Relaxed structures: InCr4CoSe8

In InCr4CoSe8, one Se atom in 16 (next to 3 Cr and 1 In) was replaced by P, As or Br. All runs used one cell of 28 atoms, in which the atoms and the lattice relaxed.

InCr4CoSe8 (I-4m2), spin-polarized, relaxed in PBEsol:
{"group": "I-4m2", "cell": {"a": 7.379, "c": 10.443}, "sites": [["Co", "2a", 0, 0, 0], ["Cr", "8i", 0, 0.2603, 0.6301], ["In", "2c", 0, 0.5, 0.25], ["Se", "8i", 0, 0.2177, 0.3912], ["Se", "8i", 0, 0.2599, 0.8699]]}

InCr4CoSe8 (I-4m2), spin-polarized, relaxed in HSE06:
{"group": "I-4m2", "cell": {"a": 7.569, "c": 10.692}, "sites": [["Co", "2a", 0, 0, 0], ["Cr", "8i", 0, 0.2572, 0.6284], ["In", "2c", 0, 0.5, 0.25], ["Se", "8i", 0, 0.2206, 0.3895], ["Se", "8i", 0, 0.2674, 0.8663]]}

P substituting for Se (next to 3 Cr and 1 In) in InCr4CoSe8 (I-4m2), 1 in 16, spin-polarized, relaxed in PBEsol:
28
Lattice="5.2133 -0.045 5.2133 5.1723 0 -5.1723 -0.045 10.3961 -0.045" pbc="T T T"
In 2.598 2.575 -2.574
Se 3.821 6.527 -1.352
Cr 3.779 8.996 -1.394
Cr 6.546 1.33 -1.341
Se 6.531 3.843 -1.344
Se 6.278 9.222 -1.2
Se 4.059 1.09 -1.113
Co 5.147 5.188 -0.025
Se 6.315 1.109 1.143
Se 1.12 6.373 1.12
Se 3.972 9.222 1.106
Se 9.231 4.04 1.154
Se 1.338 1.369 1.338
Cr 1.329 3.878 1.329
Se 6.504 6.524 1.331
Cr 9.007 6.519 1.316
Cr 6.468 9.02 1.296
Se 8.971 9.002 1.309
Cr 3.831 1.33 1.374
Se 3.829 3.843 1.359
In 2.724 7.627 2.724
Cr 3.846 3.878 3.846
Cr 6.488 6.519 3.835
Se 6.481 9.002 3.799
Se 3.858 1.318 3.858
Se 6.327 4.04 4.059
P 4.146 6.22 4.146
Co 5.198 -0.025 5.198

P substituting for Se (next to 3 Cr and 1 In) in InCr4CoSe8 (I-4m2), 1 in 16, spin-polarized, relaxed in HSE06:
28
Lattice="5.3312 -0.0072 5.3312 5.3242 0 -5.3242 -0.0072 10.6448 -0.0072" pbc="T T T"
Cr 6.699 1.355 -1.379
Se 6.756 3.904 -1.421
Se 3.885 6.751 -1.439
Cr 3.95 9.27 -1.374
Se 4.147 1.173 -1.177
Se 6.504 9.45 -1.212
Co 5.308 5.347 -0.016
Se 6.492 1.173 1.168
Se 9.476 4.15 1.179
Se 1.185 6.529 1.185
Se 4.112 9.45 1.179
Cr 9.297 6.681 1.311
Cr 6.66 9.274 1.336
Se 1.411 1.444 1.411
Cr 3.946 1.355 1.374
Se 3.903 3.904 1.432
Cr 1.364 3.988 1.364
Se 6.749 6.741 1.425
Se 9.202 9.212 1.412
In 7.985 2.653 2.661
In 2.791 7.847 2.791
Se 3.905 1.432 3.905
Se 6.736 9.212 3.878
Cr 3.968 4.023 3.968
Cr 6.635 6.681 3.973
Se 6.503 4.15 4.152
P 4.223 6.432 4.223
Co 5.309 10.636 5.309

As substituting for Se (next to 3 Cr and 1 In) in InCr4CoSe8 (I-4m2), 1 in 16, spin-polarized, relaxed in PBEsol:
28
Lattice="5.2292 -0.0546 5.2292 5.1756 0 -5.1756 -0.0546 10.4202 -0.0546" pbc="T T T"
Cr 3.776 6.583 -3.833
In 2.604 2.577 -2.572
Cr 1.343 6.583 -1.4
Cr 3.775 9.01 -1.4
Cr 6.559 1.336 -1.338
Se 6.532 3.844 -1.35
Se 3.863 6.536 -1.313
Se 6.268 9.259 -1.197
Se 4.067 1.091 -1.109
Co 5.173 5.181 -0.002
Se 1.098 6.379 1.098
Se 3.978 9.259 1.093
Se 6.329 1.114 1.153
Se 9.236 4.038 1.16
Se 1.34 1.368 1.34
Cr 1.322 3.88 1.322
Se 6.511 6.544 1.336
Cr 6.477 9.043 1.302
Se 8.982 9.014 1.321
Cr 3.838 1.336 1.383
Se 3.826 3.844 1.357
In 2.663 7.695 2.663
Cr 3.845 3.809 3.845
Se 6.497 9.014 3.806
Se 3.872 1.275 3.872
Se 6.335 4.038 4.06
As 4.126 6.251 4.126
Co 5.221 -0.047 5.221

As substituting for Se (next to 3 Cr and 1 In) in InCr4CoSe8 (I-4m2), 1 in 16, spin-polarized, relaxed in HSE06:
28
Lattice="5.3454 -0.0048 5.3454 5.3403 0 -5.3403 -0.0048 10.6759 -0.0048" pbc="T T T"
Cr 6.71 1.361 -1.384
Se 6.779 3.905 -1.427
Se 3.932 6.779 -1.408
Cr 3.967 9.31 -1.373
Se 4.154 1.186 -1.186
Se 6.51 9.497 -1.207
Co 5.346 5.35 0.006
Se 6.509 1.18 1.169
Se 9.502 4.163 1.18
Se 1.176 6.539 1.176
Se 4.133 9.497 1.17
Cr 6.688 9.304 1.348
Se 1.416 1.443 1.416
Cr 3.957 1.361 1.37
Se 3.914 3.905 1.439
Cr 1.367 3.992 1.367
Cr 9.323 6.704 1.359
Se 6.783 6.765 1.442
Se 9.234 9.239 1.431
In 8.001 2.671 2.661
In 2.737 7.932 2.737
Se 3.909 1.404 3.909
Se 6.771 9.239 3.894
Cr 3.976 3.985 3.976
Cr 6.7 6.704 3.983
Se 6.52 4.163 4.162
As 4.207 6.477 4.207
Co 5.329 10.658 5.329

Br substituting for Se (next to 3 Cr and 1 In) in InCr4CoSe8 (I-4m2), 1 in 16, spin-polarized, relaxed in PBEsol:
28
Lattice="5.2019 0.0647 5.2019 5.2622 0 -5.2622 0.0646 10.4689 0.0646" pbc="T T T"
Cr 3.917 6.593 -3.794
Se 4.001 9.099 -3.798
Cr 6.612 1.39 -1.367
Se 6.613 3.885 -1.372
Cr 1.468 6.593 -1.345
Se 3.949 6.612 -1.313
Se 1.464 9.099 -1.262
Cr 3.963 9.147 -1.299
Se 4.107 1.183 -1.155
Se 6.45 9.374 -1.049
Co 5.284 5.235 0.022
Co 0.106 10.44 0.106
Se 6.396 1.168 1.133
Se 9.343 4.163 1.085
Se 1.129 6.333 1.129
Se 4.214 9.374 1.187
Se 1.383 1.348 1.383
Cr 3.895 1.39 1.35
Cr 1.385 3.838 1.385
Se 3.89 3.885 1.351
Se 6.629 6.62 1.367
Cr 6.707 9.136 1.445
In 2.406 8.095 2.406
In 7.83 2.732 2.568
Se 3.873 1.368 3.873
Cr 3.855 3.841 3.855
Br 3.968 6.536 3.968
Se 6.347 4.163 4.081

Br substituting for Se (next to 3 Cr and 1 In) in InCr4CoSe8 (I-4m2), 1 in 16, spin-polarized, relaxed in HSE06:
28
Lattice="5.3872 0.025 5.3872 5.375 0 -5.375 0.0251 10.7795 0.0251" pbc="T T T"
Cr 4.015 6.754 -3.873
Se 3.965 9.363 -3.857
In 2.695 2.737 -2.68
Cr 6.752 1.377 -1.357
Se 6.816 3.906 -1.437
Cr 1.502 6.754 -1.36
Se 1.518 9.363 -1.41
Cr 4.059 9.441 -1.316
Se 4.191 1.225 -1.184
Se 4.148 6.923 -1.227
Se 6.58 9.631 -1.139
Co 5.455 5.411 0.08
Se 6.584 1.21 1.208
Se 9.586 4.2 1.193
Se 1.156 6.545 1.156
Se 4.236 9.631 1.205
Cr 4.018 1.377 1.377
Se 3.938 3.906 1.441
Cr 1.389 3.984 1.389
Cr 6.817 9.414 1.442
Se 1.467 1.437 1.467
Se 6.874 6.885 1.499
In 2.501 8.23 2.501
Se 3.901 1.228 3.901
Cr 4.008 3.908 4.008
Br 4.003 6.807 4.003
Se 6.568 4.2 4.211
Co 5.407 10.781 5.407
